Relaxed structures from a DFT study of C on B's site next to interstitial H in BN (F-43m)

They can include metastable forms, forms that only their symmetry keeps from distorting, and reference structures, such as a clean host or a free molecule. Many lattices were held, and may come from another functional. Learned potentials proposed many of the starting structures, and made any amorphous part.

A supercell with the defect (107 B, 1 C, 1 H and 108 N atoms, charge +1, net moment 1 μB), relaxed in r2SCAN:
217
Lattice="0 10.8294 0 -10.8294 0 0 0 0 10.8294" pbc="T T T"
B -5.415 1.806 -0.001
B -9.022 5.407 0.003
B -5.417 5.417 -0.001
B -1.806 5.415 -0.001
B -10.821 7.204 0.009
B -7.205 7.205 0.008
B -8.967 8.967 0.038
B -5.407 9.022 0.003
B -7.204 10.821 0.009
C -10.591 10.591 0.239
N -9.896 0.825 0.934
N -6.314 0.898 0.904
N -2.696 0.906 0.888
N -8.134 2.688 0.9
N -4.515 2.709 0.9
N -0.906 2.696 0.887
N -9.928 4.504 0.901
N -6.319 4.506 0.903
N -2.709 4.514 0.901
N -8.114 6.305 0.908
N -4.506 6.319 0.903
N -0.899 6.313 0.904
N -9.906 8.094 0.924
N -6.305 8.114 0.908
N -2.689 8.134 0.9
N -8.094 9.906 0.924
N -4.505 9.928 0.901
N -0.825 9.896 0.934
B -1.794 0.02 1.813
B -7.214 1.798 1.807
B -3.61 1.809 1.803
B -0.02 1.794 1.813
B -9.027 3.601 1.802
B -5.416 3.608 1.805
B -1.809 3.61 1.804
B -10.826 5.407 1.808
B -7.215 5.405 1.808
B -3.608 5.416 1.805
B -9.007 7.195 1.822
B -5.405 7.215 1.808
B -1.798 7.214 1.807
B -7.195 9.007 1.822
B -3.601 9.027 1.802
B -5.407 10.826 1.808
B -10.792 8.967 1.863
B -8.967 10.792 1.863
N -8.107 0.892 2.723
N -4.507 0.901 2.704
N -0.898 0.898 2.71
N -9.929 2.688 2.696
N -6.319 2.703 2.705
N -2.706 2.706 2.704
N -8.123 4.501 2.707
N -4.512 4.511 2.705
N -0.902 4.507 2.704
N -9.921 6.305 2.715
N -6.312 6.311 2.71
N -2.703 6.318 2.705
N -8.11 8.109 2.72
N -4.502 8.123 2.707
N -0.892 8.107 2.723
N -9.906 9.906 2.735
N -6.305 9.921 2.716
N -2.689 9.929 2.696
B -3.605 0.002 3.608
B -9.022 1.798 3.616
B -5.414 1.804 3.608
B -1.809 1.809 3.614
B -7.22 3.605 3.609
B -3.613 3.613 3.606
B -0.002 3.605 3.608
B -9.021 5.405 3.615
B -5.413 5.413 3.61
B -1.804 5.414 3.608
B -10.821 7.205 3.625
B -7.211 7.211 3.619
B -3.606 7.22 3.61
B -9.007 9.007 3.635
B -5.405 9.021 3.615
B -1.798 9.022 3.616
B -10.821 10.821 3.626
B -7.205 10.821 3.625
N -9.925 0.898 4.516
N -6.316 0.9 4.514
N -2.707 0.903 4.509
N -8.125 2.703 4.511
N -4.516 2.709 4.506
N -0.904 2.707 4.509
N -9.927 4.506 4.511
N -6.319 4.51 4.511
N -2.709 4.515 4.506
N -8.12 6.311 4.518
N -4.51 6.318 4.511
N -0.9 6.315 4.514
N -9.921 8.114 4.525
N -6.312 8.119 4.518
N -2.703 8.124 4.511
N -8.114 9.921 4.525
N -4.506 9.927 4.511
N -0.899 9.925 4.516
B -5.417 0.001 5.413
B -1.806 0.001 5.415
B -7.221 1.804 5.415
B -3.618 1.81 5.406
B -0.001 1.806 5.415
B -9.025 3.608 5.414
B -5.419 3.612 5.41
B -1.81 3.618 5.406
B -7.219 5.413 5.417
B -3.612 5.419 5.411
B -0.001 5.417 5.413
B -9.021 7.215 5.425
B -5.413 7.219 5.417
B -1.804 7.221 5.415
B -10.826 9.022 5.423
B -7.215 9.021 5.425
B -3.608 9.025 5.414
B -9.022 10.826 5.422
N -8.125 0.901 6.323
N -4.525 0.905 6.305
N -0.907 0.906 6.316
N -9.929 2.709 6.315
N -6.324 2.709 6.314
N -2.718 2.717 6.302
N -8.125 4.511 6.318
N -4.518 4.517 6.312
N -0.905 4.524 6.305
N -9.927 6.319 6.324
N -6.319 6.318 6.319
N -2.709 6.323 6.314
N -8.123 8.123 6.328
N -4.512 8.124 6.318
N -0.902 8.125 6.323
N -9.928 9.928 6.325
N -6.319 9.927 6.324
N -2.709 9.929 6.315
B -7.221 0.002 7.224
B -3.631 0.006 7.198
B -0.004 0.004 7.22
B -9.026 1.809 7.219
B -5.424 1.81 7.211
B -1.822 1.822 7.192
B -7.223 3.613 7.217
B -3.62 3.62 7.21
B -0.006 3.631 7.198
B -9.025 5.416 7.221
B -5.419 5.419 7.217
B -1.81 5.424 7.211
B -7.22 7.22 7.224
B -3.613 7.223 7.217
B -0.002 7.221 7.224
B -9.027 9.027 7.228
B -5.416 9.025 7.221
B -1.809 9.026 7.219
N -9.942 0.906 8.133
N -6.32 0.903 8.123
N -2.752 0.916 8.078
N -8.126 2.706 8.123
N -4.528 2.717 8.112
N -0.917 2.751 8.078
N -9.929 4.514 8.121
N -6.324 4.516 8.121
N -2.718 4.527 8.112
N -8.125 6.318 8.127
N -4.516 6.323 8.121
N -0.904 6.32 8.123
N -9.929 8.134 8.141
N -6.319 8.124 8.127
N -2.706 8.125 8.123
N -8.134 9.929 8.141
N -4.515 9.929 8.121
N -0.906 9.942 8.134
B -9.017 0.02 9.035
B -5.415 0.001 9.023
B -1.867 0.032 8.963
B -7.215 1.809 9.02
B -3.637 1.822 9.007
B -0.032 1.866 8.963
B -9.026 3.61 9.021
B -5.424 3.618 9.02
B -1.822 3.637 9.007
B -7.221 5.414 9.025
B -3.618 5.424 9.02
B -0.001 5.415 9.023
B -9.022 7.214 9.032
B -5.414 7.221 9.025
B -1.809 7.215 9.021
B -7.214 9.022 9.032
B -3.61 9.026 9.021
B -0.02 9.017 9.035
N -1.088 1.088 9.741
N -8.12 0.898 9.931
N -4.514 0.906 9.923
N -9.942 2.696 9.924
N -6.32 2.707 9.926
N -2.752 2.751 9.913
N -8.125 4.507 9.928
N -4.525 4.525 9.924
N -0.907 4.514 9.923
N -9.925 6.313 9.931
N -6.316 6.315 9.93
N -2.707 6.32 9.926
N -8.107 8.107 9.938
N -4.507 8.125 9.928
N -0.898 8.12 9.932
N -6.314 9.925 9.931
N -2.696 9.942 9.924
N -9.896 9.896 10.005
H -0.484 0.483 10.346
B -3.609 0.004 10.826
B -9.017 1.794 10.809
B -1.867 1.867 10.797
B -7.221 3.605 10.827
B -3.631 3.631 10.823
B -0.004 3.609 10.826
B -3.605 7.221 10.827
B -1.794 9.017 10.809

A supercell with the defect (47 B, 1 C, 1 H and 48 N atoms, charge +1, net moment 1 μB), relaxed in r2SCAN:
97
Lattice="7.2196 -3.6098 3.6098 7.2196 -1.8049 -5.4147 0 9.0245 -1.8049" pbc="T T T"
N 6.32 6.317 -6.306
B 7.212 -1.788 -5.405
B 7.221 1.809 -5.418
B 9.033 3.63 -5.406
B 7.218 5.419 -5.408
B 10.808 5.409 -5.405
B 5.415 7.222 -5.41
N 8.126 -0.899 -4.51
N 6.319 0.905 -4.515
N 9.935 0.889 -4.499
N 8.137 2.71 -4.524
N 11.751 2.691 -4.487
N 6.308 4.514 -4.501
N 9.931 4.511 -4.509
N 4.499 6.319 -4.501
B 3.579 7.278 -3.668
B 9.023 -1.803 -3.609
B 7.221 0.002 -3.611
B 10.833 -0.012 -3.598
B 5.413 1.802 -3.612
B 9.029 1.803 -3.607
B 12.644 1.793 -3.588
B 7.221 3.612 -3.615
B 10.836 3.606 -3.597
B 5.419 5.435 -3.602
B 9.021 5.423 -3.61
N 2.525 6.498 -2.888
N 8.124 -2.706 -2.708
N 11.729 -2.717 -2.715
N 6.318 -0.903 -2.707
N 9.929 -0.905 -2.705
N 13.537 -0.905 -2.705
N 4.514 0.901 -2.709
N 8.126 0.9 -2.711
N 11.734 0.897 -2.697
N 2.711 2.704 -2.706
N 6.325 2.694 -2.717
N 9.928 2.708 -2.707
N 8.119 4.518 -2.717
N 6.318 6.317 -2.707
N 4.54 4.481 -2.636
H 3.131 5.897 -2.287
B 12.632 -3.607 -1.802
B 7.222 -1.8 -1.81
B 10.822 -1.802 -1.807
B 5.415 -0.004 -1.807
B 9.023 -0.001 -1.807
B 12.63 0 -1.8
B 3.616 1.792 -1.8
B 7.212 1.795 -1.821
B 10.827 1.804 -1.801
B 1.814 3.601 -1.825
B 5.463 3.556 -1.778
B 9.013 3.62 -1.826
B 7.225 5.414 -1.804
B 1.748 7.276 -1.828
C 3.849 5.174 -1.564
N 11.734 -4.511 -0.902
N 9.927 -2.698 -0.912
N 4.499 -0.914 -0.904
N 8.124 -0.902 -0.904
N 11.729 -0.895 -0.893
N 2.709 0.902 -0.903
N 6.32 0.891 -0.902
N 9.926 0.912 -0.892
N 0.917 2.719 -0.905
N 4.532 2.682 -0.886
N 8.088 2.709 -0.941
N 2.783 4.482 -0.872
N 6.332 4.502 -0.892
N 9.917 4.552 -0.943
N 4.541 6.246 -0.872
N 0.912 6.317 -0.909
B 8.967 1.827 -0.057
B 10.825 -3.593 -0.017
B 5.419 -1.813 -0.02
B 9.02 -1.804 -0.008
B 3.608 -0.004 0.001
B 7.218 -0.006 -0.004
B 10.808 -0.01 0.007
B 1.809 1.803 0.002
B 5.425 1.784 0.012
B 7.214 3.609 0.001
B 3.644 3.555 0.055
B 5.463 5.389 0.054
N 8.119 -2.698 0.897
N 2.706 -0.913 0.892
N 6.308 -0.914 0.901
N 4.514 0.892 0.908
N 8.132 0.909 0.902
N 6.324 2.7 0.91
N 8.088 4.55 0.9
B 9.014 -3.589 1.795
B 7.221 -1.8 1.803
B 5.41 -0.005 1.806
B 7.22 1.801 1.809
N 6.325 -2.698 2.721

A supercell with the defect (47 B, 1 C, 1 H and 48 N atoms, charge +1, net moment 1 μB), relaxed in HSE06:
97
Lattice="7.2196 -3.6098 3.6098 7.2196 -1.8049 -5.4147 0 9.0245 -1.8049" pbc="T T T"
N 6.32 6.317 -6.306
B 7.212 -1.788 -5.404
B 7.222 1.809 -5.418
B 9.035 3.629 -5.406
B 7.218 5.419 -5.408
B 10.809 5.407 -5.406
B 5.414 7.221 -5.41
N 8.126 -0.899 -4.51
N 6.319 0.905 -4.515
N 9.935 0.889 -4.499
N 8.137 2.71 -4.524
N 11.751 2.691 -4.487
N 6.308 4.513 -4.501
N 9.931 4.51 -4.509
N 4.499 6.319 -4.501
B 3.578 7.279 -3.669
B 9.023 -1.803 -3.609
B 7.22 0.001 -3.611
B 10.833 -0.011 -3.598
B 5.413 1.802 -3.612
B 9.029 1.803 -3.607
B 12.644 1.793 -3.588
B 7.222 3.612 -3.615
B 10.836 3.606 -3.597
B 5.418 5.434 -3.601
B 9.021 5.423 -3.611
N 2.524 6.498 -2.888
N 8.124 -2.706 -2.708
N 11.729 -2.717 -2.715
N 6.318 -0.903 -2.707
N 9.929 -0.905 -2.705
N 13.537 -0.905 -2.705
N 4.514 0.901 -2.709
N 8.126 0.9 -2.711
N 11.734 0.897 -2.697
N 2.712 2.704 -2.705
N 6.325 2.694 -2.718
N 9.928 2.708 -2.707
N 8.119 4.518 -2.718
N 6.318 6.316 -2.707
N 4.539 4.482 -2.634
H 3.126 5.901 -2.291
B 12.632 -3.607 -1.801
B 7.222 -1.8 -1.809
B 10.822 -1.802 -1.808
B 5.414 -0.004 -1.806
B 9.023 -0.001 -1.806
B 12.63 -0.001 -1.8
B 3.616 1.793 -1.8
B 7.212 1.795 -1.822
B 10.827 1.805 -1.801
B 1.815 3.602 -1.823
B 5.463 3.556 -1.778
B 9.013 3.62 -1.825
B 7.225 5.414 -1.804
B 1.747 7.278 -1.828
C 3.853 5.171 -1.56
N 11.734 -4.511 -0.901
N 9.927 -2.697 -0.913
N 4.499 -0.914 -0.905
N 8.124 -0.902 -0.903
N 11.729 -0.895 -0.892
N 2.708 0.902 -0.903
N 6.32 0.891 -0.902
N 9.925 0.912 -0.892
N 0.917 2.719 -0.905
N 4.532 2.682 -0.887
N 8.088 2.71 -0.942
N 2.785 4.483 -0.873
N 6.332 4.502 -0.892
N 9.916 4.553 -0.943
N 4.54 6.244 -0.873
N 0.912 6.317 -0.909
B 8.966 1.827 -0.058
B 10.825 -3.592 -0.017
B 5.419 -1.814 -0.019
B 9.021 -1.804 -0.008
B 3.608 -0.003 0.001
B 7.218 -0.006 -0.004
B 10.809 -0.009 0.008
B 1.809 1.803 0.002
B 5.425 1.784 0.012
B 7.214 3.609 0.001
B 3.645 3.555 0.055
B 5.463 5.388 0.054
N 8.119 -2.697 0.897
N 2.706 -0.913 0.892
N 6.308 -0.914 0.901
N 4.514 0.892 0.908
N 8.131 0.909 0.902
N 6.324 2.7 0.91
N 8.088 4.551 0.9
B 9.014 -3.589 1.795
B 7.222 -1.8 1.803
B 5.411 -0.005 1.806
B 7.22 1.801 1.809
N 6.325 -2.697 2.721

A supercell with the defect (47 B, 1 C, 1 H and 48 N atoms, charge +1, net moment 1 μB), relaxed in PBEsol:
97
Lattice="7.2196 -3.6098 3.6098 7.2196 -1.8049 -5.4147 0 9.0245 -1.8049" pbc="T T T"
N 6.32 6.317 -6.306
B 7.211 -1.788 -5.404
B 7.221 1.808 -5.418
B 9.035 3.628 -5.407
B 7.218 5.418 -5.408
B 10.81 5.408 -5.407
B 5.414 7.221 -5.41
N 8.126 -0.899 -4.51
N 6.319 0.905 -4.515
N 9.935 0.889 -4.499
N 8.137 2.71 -4.524
N 11.751 2.692 -4.487
N 6.308 4.513 -4.501
N 9.932 4.51 -4.509
N 4.499 6.319 -4.501
B 3.579 7.278 -3.668
B 9.023 -1.803 -3.608
B 7.22 0.001 -3.611
B 10.833 -0.011 -3.598
B 5.412 1.802 -3.613
B 9.028 1.803 -3.607
B 12.644 1.793 -3.588
B 7.222 3.611 -3.615
B 10.835 3.606 -3.597
B 5.417 5.433 -3.601
B 9.021 5.422 -3.611
N 2.52 6.501 -2.892
N 8.124 -2.707 -2.708
N 11.729 -2.717 -2.715
N 6.318 -0.903 -2.706
N 9.929 -0.905 -2.705
N 13.537 -0.905 -2.705
N 4.514 0.901 -2.709
N 8.126 0.9 -2.711
N 11.734 0.897 -2.697
N 2.712 2.704 -2.705
N 6.325 2.693 -2.719
N 9.928 2.708 -2.707
N 8.119 4.518 -2.718
N 6.318 6.316 -2.707
N 4.54 4.482 -2.637
H 3.137 5.891 -2.281
B 12.632 -3.606 -1.801
B 7.222 -1.8 -1.809
B 10.822 -1.802 -1.808
B 5.414 -0.005 -1.806
B 9.023 -0.001 -1.806
B 12.63 -0.001 -1.8
B 3.616 1.793 -1.801
B 7.211 1.794 -1.822
B 10.827 1.805 -1.802
B 1.815 3.603 -1.823
B 5.463 3.556 -1.778
B 9.013 3.62 -1.825
B 7.225 5.414 -1.804
B 1.747 7.277 -1.826
C 3.852 5.172 -1.562
N 11.734 -4.511 -0.901
N 9.927 -2.697 -0.913
N 4.499 -0.914 -0.904
N 8.124 -0.902 -0.903
N 11.729 -0.895 -0.893
N 2.708 0.902 -0.903
N 6.32 0.891 -0.902
N 9.926 0.912 -0.892
N 0.917 2.719 -0.905
N 4.531 2.682 -0.887
N 8.087 2.71 -0.942
N 2.783 4.483 -0.873
N 6.332 4.503 -0.893
N 9.915 4.554 -0.944
N 4.54 6.247 -0.873
N 0.912 6.317 -0.909
B 8.966 1.826 -0.057
B 10.825 -3.592 -0.018
B 5.418 -1.813 -0.018
B 9.021 -1.804 -0.007
B 3.608 -0.003 0.001
B 7.218 -0.007 -0.003
B 10.81 -0.008 0.007
B 1.809 1.803 0.002
B 5.425 1.784 0.012
B 7.214 3.609 0.001
B 3.646 3.555 0.055
B 5.463 5.388 0.054
N 8.119 -2.697 0.897
N 2.706 -0.913 0.892
N 6.308 -0.914 0.901
N 4.514 0.892 0.908
N 8.131 0.909 0.903
N 6.324 2.7 0.909
N 8.087 4.552 0.899
B 9.013 -3.589 1.795
B 7.222 -1.799 1.804
B 5.411 -0.005 1.806
B 7.22 1.801 1.809
N 6.325 -2.696 2.721

A supercell with the defect (47 B, 1 C, 1 H and 48 N atoms, charge +1, net moment 1 μB), relaxed in RPBE:
97
Lattice="7.2196 -3.6098 3.6098 7.2196 -1.8049 -5.4147 0 9.0245 -1.8049" pbc="T T T"
N 6.32 6.317 -6.306
B 7.211 -1.788 -5.403
B 7.221 1.808 -5.418
B 9.034 3.628 -5.407
B 7.218 5.418 -5.408
B 10.81 5.409 -5.406
B 5.414 7.221 -5.41
N 8.126 -0.899 -4.51
N 6.319 0.905 -4.515
N 9.934 0.889 -4.499
N 8.137 2.71 -4.524
N 11.751 2.692 -4.487
N 6.308 4.513 -4.502
N 9.932 4.51 -4.509
N 4.499 6.319 -4.501
B 3.58 7.278 -3.668
B 9.024 -1.803 -3.608
B 7.22 0.001 -3.611
B 10.833 -0.011 -3.598
B 5.412 1.802 -3.613
B 9.028 1.803 -3.607
B 12.644 1.793 -3.589
B 7.222 3.611 -3.615
B 10.836 3.606 -3.597
B 5.418 5.434 -3.602
B 9.021 5.422 -3.611
N 2.522 6.5 -2.89
N 8.124 -2.707 -2.708
N 11.729 -2.717 -2.714
N 6.318 -0.903 -2.706
N 9.929 -0.905 -2.705
N 13.537 -0.905 -2.705
N 4.514 0.901 -2.709
N 8.126 0.9 -2.711
N 11.734 0.897 -2.697
N 2.712 2.704 -2.705
N 6.325 2.694 -2.719
N 9.928 2.708 -2.707
N 8.119 4.518 -2.718
N 6.318 6.316 -2.707
N 4.54 4.481 -2.64
H 3.137 5.891 -2.281
B 12.632 -3.606 -1.801
B 7.222 -1.8 -1.809
B 10.823 -1.802 -1.808
B 5.414 -0.005 -1.806
B 9.023 -0.001 -1.806
B 12.63 -0.001 -1.8
B 3.616 1.793 -1.801
B 7.211 1.794 -1.822
B 10.827 1.804 -1.802
B 1.814 3.602 -1.823
B 5.463 3.557 -1.778
B 9.013 3.62 -1.825
B 7.225 5.414 -1.804
B 1.747 7.277 -1.826
C 3.848 5.176 -1.565
N 11.734 -4.511 -0.901
N 9.927 -2.697 -0.913
N 4.499 -0.914 -0.904
N 8.124 -0.902 -0.903
N 11.729 -0.896 -0.893
N 2.708 0.901 -0.903
N 6.32 0.891 -0.902
N 9.926 0.912 -0.892
N 0.917 2.719 -0.905
N 4.531 2.682 -0.887
N 8.087 2.71 -0.942
N 2.78 4.482 -0.872
N 6.332 4.503 -0.893
N 9.916 4.553 -0.944
N 4.541 6.25 -0.872
N 0.912 6.317 -0.909
B 8.967 1.825 -0.057
B 10.826 -3.592 -0.017
B 5.418 -1.812 -0.018
B 9.021 -1.804 -0.007
B 3.608 -0.003 0.001
B 7.218 -0.006 -0.003
B 10.81 -0.009 0.007
B 1.809 1.803 0.002
B 5.425 1.784 0.012
B 7.214 3.609 0.001
B 3.645 3.556 0.054
B 5.463 5.389 0.054
N 8.119 -2.697 0.897
N 2.706 -0.913 0.893
N 6.308 -0.913 0.901
N 4.514 0.892 0.908
N 8.132 0.909 0.903
N 6.324 2.7 0.91
N 8.087 4.551 0.9
B 9.013 -3.589 1.795
B 7.222 -1.799 1.804
B 5.411 -0.004 1.806
B 7.22 1.801 1.809
N 6.325 -2.696 2.721
